Relaxed structures from a DFT study of the etch step (*Ge)(*GeH)(*Si)SiH + H2O(g) → (*Ge)(*Si)SiH(OH) + *GeH2 (H2O breaking the Si-Ge dimer bond) on Si0.5Ge0.5(100)-(2×1), with one H on each dimer atom

They can include metastable forms and reference structures, such as a clean host or a free molecule. Learned potentials proposed many of the starting structures, and made any amorphous part.

A slab (Ge28H26OSi28), relaxed in r2SCAN+rVV10 with the first 32 atoms held:
83
Lattice="11.0667 0 0 0 11.0667 0 0 0 25" pbc="T T F"
H 3.598 0.842 6.015
H 9.121 0.841 6.005
H 4.704 1.916 6.021
H 10.257 1.954 6.036
H 0.807 3.582 6.037
H 6.372 3.599 6.016
H 1.93 4.685 6.029
H 7.483 4.721 6.046
H 9.133 6.326 6.044
H 3.584 6.371 6
H 4.724 7.489 6.036
H 10.237 7.505 6.044
H 0.831 9.102 6.049
H 6.342 9.119 6.042
H 1.928 10.234 6.016
H 7.467 10.225 6.018
Ge 2.767 0 6.959
Ge 8.3 0 6.959
Si 0 2.767 6.959
Ge 5.533 2.767 6.959
Ge 2.767 5.533 6.959
Si 8.3 5.533 6.959
Si 0 8.3 6.959
Si 5.533 8.3 6.959
Si 1.383 1.383 8.343
Ge 6.917 1.383 8.343
Si 4.15 4.15 8.343
Ge 9.683 4.15 8.343
Si 1.383 6.917 8.343
Si 6.917 6.917 8.343
Ge 4.15 9.683 8.343
Ge 9.683 9.683 8.343
Si 2.726 2.806 9.675
Si 0.051 5.513 9.703
Ge 5.533 5.532 9.721
Ge 2.754 8.277 9.74
Si 8.258 8.304 9.688
Si 5.55 11.048 9.715
Ge 11.063 0.046 9.759
Ge 8.331 2.741 9.786
Ge 4.121 1.386 10.988
Ge 9.664 6.9 10.984
Si 1.37 4.127 11.135
Si 6.934 4.163 11.061
Si 1.394 9.7 11.051
Si 9.712 1.398 11.228
Ge 4.164 6.919 11.22
Ge 6.906 9.668 11.171
Si 2.768 11.054 12.349
Ge 5.538 2.777 12.373
Si 8.281 5.544 12.356
Ge 11.051 8.325 12.359
Si 0.032 2.767 12.574
Ge 2.733 5.491 12.616
Si 5.54 8.302 12.64
Ge 8.337 11.061 12.641
Si 1.449 1.283 13.808
Ge 9.627 4.233 13.849
Si 6.987 6.831 13.844
Si 4.08 9.771 13.831
Ge 6.835 1.447 13.948
Ge 1.285 6.986 13.922
Si 9.779 9.605 13.912
Ge 4.234 4.084 13.957
Si 4.986 0.458 15.098
Ge 3.247 2.175 15.123
Si 6.072 5.079 15.135
Si 10.524 6.046 15.126
Ge 8.798 7.777 15.117
Ge 2.263 8.875 15.118
Si 0.509 10.591 15.067
Ge 7.783 3.331 15.181
H 5.317 0.029 16.494
H 5.725 5.527 16.513
H 10.867 5.65 16.524
H 8.378 8.145 16.549
H 0.174 11.01 16.461
H 2.791 2.497 16.561
H 8.236 2.987 16.605
H 2.664 8.538 16.564
O 5.553 2.845 17.622
H 4.604 2.977 17.72
H 5.672 1.9 17.756

A slab (Ge28H26OSi28), relaxed in r2SCAN+rVV10 with the first 32 atoms held:
83
Lattice="11.0667 0 0 0 11.0667 0 0 0 25" pbc="T T F"
H 3.598 0.842 6.015
H 9.121 0.841 6.005
H 4.704 1.916 6.021
H 10.257 1.954 6.036
H 0.807 3.582 6.037
H 6.372 3.599 6.016
H 1.93 4.685 6.029
H 7.483 4.721 6.046
H 9.133 6.326 6.044
H 3.584 6.371 6
H 4.724 7.489 6.036
H 10.237 7.505 6.044
H 0.831 9.102 6.049
H 6.342 9.119 6.042
H 1.928 10.234 6.016
H 7.467 10.225 6.018
Ge 2.767 0 6.959
Ge 8.3 0 6.959
Si 0 2.767 6.959
Ge 5.533 2.767 6.959
Ge 2.767 5.533 6.959
Si 8.3 5.533 6.959
Si 0 8.3 6.959
Si 5.533 8.3 6.959
Si 1.383 1.383 8.343
Ge 6.917 1.383 8.343
Si 4.15 4.15 8.343
Ge 9.683 4.15 8.343
Si 1.383 6.917 8.343
Si 6.917 6.917 8.343
Ge 4.15 9.683 8.343
Ge 9.683 9.683 8.343
Si 2.723 2.807 9.675
Si 0.049 5.512 9.704
Ge 5.535 5.534 9.721
Ge 2.756 8.278 9.74
Si 8.258 8.301 9.689
Si 5.55 11.045 9.715
Ge 11.064 0.048 9.759
Ge 8.333 2.743 9.786
Ge 4.118 1.384 10.982
Ge 9.661 6.896 10.99
Si 1.365 4.127 11.136
Si 6.935 4.164 11.062
Si 1.397 9.704 11.05
Si 9.715 1.401 11.229
Ge 4.166 6.92 11.221
Ge 6.906 9.663 11.171
Ge 5.535 2.774 12.36
Si 8.278 5.541 12.37
Ge 11.054 8.327 12.353
Si 2.769 11.057 12.354
Si 0.033 2.766 12.586
Ge 2.733 5.489 12.609
Si 5.539 8.302 12.647
Ge 8.337 11.063 12.63
Si 1.461 1.289 13.82
Si 4.082 9.777 13.837
Ge 6.83 1.442 13.928
Ge 4.233 4.08 13.941
Ge 9.624 4.231 13.87
Si 6.983 6.83 13.861
Ge 1.291 6.989 13.912
Si 9.786 9.616 13.898
Si 4.996 0.46 15.105
Ge 3.262 2.183 15.138
Si 6.058 5.07 15.139
Si 10.533 6.058 15.124
Ge 8.809 7.792 15.105
Ge 2.265 8.875 15.117
Si 0.512 10.592 15.066
Ge 7.766 3.317 15.18
H 5.346 0.048 16.496
H 5.661 5.482 16.513
H 10.908 5.682 16.522
H 8.4 8.199 16.536
H 0.161 10.998 16.461
H 2.834 2.524 16.574
H 8.176 2.92 16.604
H 2.658 8.529 16.563
O 8.202 5.505 17.752
H 8.259 6.465 17.787
H 9.105 5.209 17.899

A slab (Ge28H26OSi28), relaxed in r2SCAN+rVV10 with the first 32 atoms held:
83
Lattice="11.0667 0 0 0 11.0667 0 0 0 25" pbc="T T F"
H 3.598 0.842 6.015
H 9.121 0.841 6.005
H 4.704 1.916 6.021
H 10.257 1.954 6.036
H 0.807 3.582 6.037
H 6.372 3.599 6.016
H 1.93 4.685 6.029
H 7.483 4.721 6.046
H 9.133 6.326 6.044
H 3.584 6.371 6
H 4.724 7.489 6.036
H 10.237 7.505 6.044
H 0.831 9.102 6.049
H 6.342 9.119 6.042
H 1.928 10.234 6.016
H 7.467 10.225 6.018
Ge 2.767 0 6.959
Ge 8.3 0 6.959
Si 0 2.767 6.959
Ge 5.533 2.767 6.959
Ge 2.767 5.533 6.959
Si 8.3 5.533 6.959
Si 0 8.3 6.959
Si 5.533 8.3 6.959
Si 1.383 1.383 8.343
Ge 6.917 1.383 8.343
Si 4.15 4.15 8.343
Ge 9.683 4.15 8.343
Si 1.383 6.917 8.343
Si 6.917 6.917 8.343
Ge 4.15 9.683 8.343
Ge 9.683 9.683 8.343
Si 2.744 2.799 9.675
Si 0.034 5.518 9.704
Ge 5.529 5.538 9.723
Ge 2.752 8.281 9.74
Si 8.267 8.281 9.688
Si 5.543 11.065 9.712
Ge 11.063 0.048 9.759
Ge 8.336 2.738 9.788
Ge 4.149 1.412 11.031
Ge 9.639 6.871 11.035
Si 1.369 4.127 11.093
Si 6.934 4.166 11.055
Si 1.395 9.705 11.053
Ge 6.907 9.664 11.117
Si 9.716 1.396 11.233
Ge 4.155 6.923 11.223
Si 2.77 -0.001 12.354
Ge 5.583 2.819 12.434
Si 8.235 5.5 12.428
Ge 11.049 8.323 12.36
Si 0.062 2.78 12.549
Ge 2.703 5.478 12.585
Si 5.543 8.342 12.601
Ge 8.325 11.024 12.595
Si 1.458 1.296 13.815
Si 6.959 6.892 13.845
Si 4.08 9.78 13.827
Ge 6.86 1.392 13.935
Ge 9.666 4.206 13.866
Ge 1.281 6.981 13.916
Si 9.775 9.608 13.901
Ge 4.202 4.113 13.955
Si 4.995 0.456 15.108
Ge 3.26 2.185 15.141
Si 10.521 6.052 15.137
Ge 8.796 7.791 15.127
Ge 2.26 8.876 15.103
Si 0.51 10.592 15.056
Si 5.432 5.743 15.211
Ge 8.464 2.626 15.274
H 4.399 6.739 15.637
H 9.512 1.588 15.711
H 5.332 0.043 16.503
H 7.899 3.256 16.542
O 6.224 5.163 16.541
H 10.867 5.67 16.538
H 0.186 10.983 16.459
H 2.834 2.51 16.584
H 8.385 8.169 16.557
H 2.652 8.545 16.552
H 5.712 4.662 17.181

A slab (Ge28H26OSi28), relaxed in r2SCAN+rVV10 with the first 32 atoms held:
83
Lattice="11.0667 0 0 0 11.0667 0 0 0 25" pbc="T T F"
H 3.598 0.842 6.015
H 9.121 0.841 6.005
H 4.704 1.916 6.021
H 10.257 1.954 6.036
H 0.807 3.582 6.037
H 6.372 3.599 6.016
H 1.93 4.685 6.029
H 7.483 4.721 6.046
H 9.133 6.326 6.044
H 3.584 6.371 6
H 4.724 7.489 6.036
H 10.237 7.505 6.044
H 0.831 9.102 6.049
H 6.342 9.119 6.042
H 1.928 10.234 6.016
H 7.467 10.225 6.018
Ge 2.767 0 6.959
Ge 8.3 0 6.959
Si 0 2.767 6.959
Ge 5.533 2.767 6.959
Ge 2.767 5.533 6.959
Si 8.3 5.533 6.959
Si 0 8.3 6.959
Si 5.533 8.3 6.959
Si 1.383 1.383 8.343
Ge 6.917 1.383 8.343
Si 4.15 4.15 8.343
Ge 9.683 4.15 8.343
Si 1.383 6.917 8.343
Si 6.917 6.917 8.343
Ge 4.15 9.683 8.343
Ge 9.683 9.683 8.343
Si 2.744 2.799 9.675
Si 0.034 5.518 9.704
Ge 5.528 5.538 9.723
Ge 2.752 8.281 9.739
Si 8.267 8.281 9.688
Si 5.543 11.064 9.712
Ge 11.063 0.048 9.759
Ge 8.335 2.738 9.788
Ge 4.15 1.412 11.031
Ge 9.64 6.871 11.035
Si 1.369 4.126 11.093
Si 6.934 4.166 11.055
Si 1.395 9.705 11.053
Ge 6.907 9.664 11.117
Si 9.716 1.396 11.233
Ge 4.155 6.923 11.222
Si 2.77 -0.001 12.354
Ge 5.583 2.82 12.433
Si 8.234 5.5 12.428
Ge 11.049 8.324 12.36
Si 0.061 2.781 12.55
Ge 2.702 5.479 12.585
Si 5.543 8.342 12.6
Ge 8.325 11.024 12.596
Si 1.458 1.296 13.815
Si 6.958 6.893 13.844
Si 4.08 9.78 13.826
Ge 6.859 1.392 13.935
Ge 9.665 4.207 13.867
Ge 1.28 6.98 13.916
Si 9.776 9.609 13.902
Ge 4.201 4.113 13.955
Si 4.994 0.456 15.108
Ge 3.259 2.185 15.14
Si 10.52 6.053 15.138
Ge 8.795 7.791 15.126
Ge 2.262 8.874 15.104
Si 0.511 10.591 15.056
Si 5.437 5.737 15.211
Ge 8.472 2.617 15.271
H 9.525 1.573 15.681
H 4.41 6.73 15.656
H 5.332 0.042 16.503
O 6.244 5.142 16.527
H 10.866 5.672 16.539
H 0.188 10.981 16.46
H 2.834 2.51 16.584
H 7.926 3.23 16.556
H 8.384 8.17 16.556
H 2.655 8.544 16.552
H 5.745 4.612 17.153

A slab (Ge28H26OSi28), relaxed in r2SCAN+rVV10 with the first 32 atoms held:
83
Lattice="11.0667 0 0 0 11.0667 0 0 0 25" pbc="T T F"
H 3.598 0.842 6.015
H 9.121 0.841 6.006
H 4.704 1.916 6.021
H 10.257 1.954 6.036
H 0.807 3.582 6.037
H 6.372 3.599 6.017
H 1.93 4.685 6.029
H 7.483 4.721 6.046
H 9.133 6.326 6.044
H 3.584 6.371 6
H 4.724 7.488 6.036
H 10.237 7.505 6.044
H 0.831 9.102 6.049
H 6.342 9.119 6.042
H 1.928 10.234 6.017
H 7.467 10.225 6.018
Ge 2.767 0 6.959
Ge 8.3 0 6.959
Si 0 2.767 6.959
Ge 5.533 2.767 6.959
Ge 2.767 5.533 6.959
Si 8.3 5.533 6.959
Si 0 8.3 6.959
Si 5.533 8.3 6.959
Si 1.383 1.383 8.343
Ge 6.917 1.383 8.343
Si 4.15 4.15 8.343
Ge 9.683 4.15 8.343
Si 1.383 6.917 8.343
Si 6.917 6.917 8.343
Ge 4.15 9.683 8.343
Ge 9.683 9.683 8.343
Si 2.744 2.799 9.674
Si 0.034 5.518 9.704
Ge 5.529 5.539 9.723
Ge 2.752 8.28 9.74
Si 8.266 8.282 9.688
Si 5.543 11.065 9.713
Ge 11.064 0.046 9.758
Ge 8.335 2.738 9.788
Ge 4.148 1.413 11.031
Ge 9.64 6.872 11.033
Si 1.372 4.128 11.093
Si 6.934 4.166 11.055
Si 1.396 9.705 11.053
Ge 6.904 9.662 11.119
Si 9.716 1.396 11.23
Ge 4.156 6.923 11.224
Ge 5.576 2.827 12.433
Si 8.231 5.506 12.424
Ge 11.051 8.323 12.359
Si 2.771 11.065 12.354
Si 0.067 2.775 12.545
Ge 2.707 5.476 12.587
Si 5.545 8.337 12.606
Ge 8.328 11.02 12.593
Si 1.463 1.295 13.816
Ge 9.679 4.218 13.85
Si 4.08 9.78 13.828
Ge 6.846 1.381 13.923
Si 6.952 6.88 13.855
Ge 1.286 6.983 13.915
Si 9.777 9.606 13.901
Ge 4.203 4.115 13.969
Si 4.987 0.456 15.115
Ge 3.256 2.188 15.149
Si 10.525 6.057 15.136
Ge 8.793 7.79 15.123
Ge 2.26 8.878 15.107
Si 0.509 10.593 15.055
Ge 8.453 2.639 15.235
Si 5.42 5.74 15.252
H 4.411 6.759 15.654
H 9.474 1.639 15.799
H 5.339 0.04 16.504
H 7.86 3.298 16.497
H 10.866 5.663 16.534
H 0.178 10.989 16.455
H 2.823 2.507 16.587
H 8.39 8.166 16.556
H 2.651 8.546 16.555
H 6.704 4.515 16.656
O 6.025 5.199 16.683
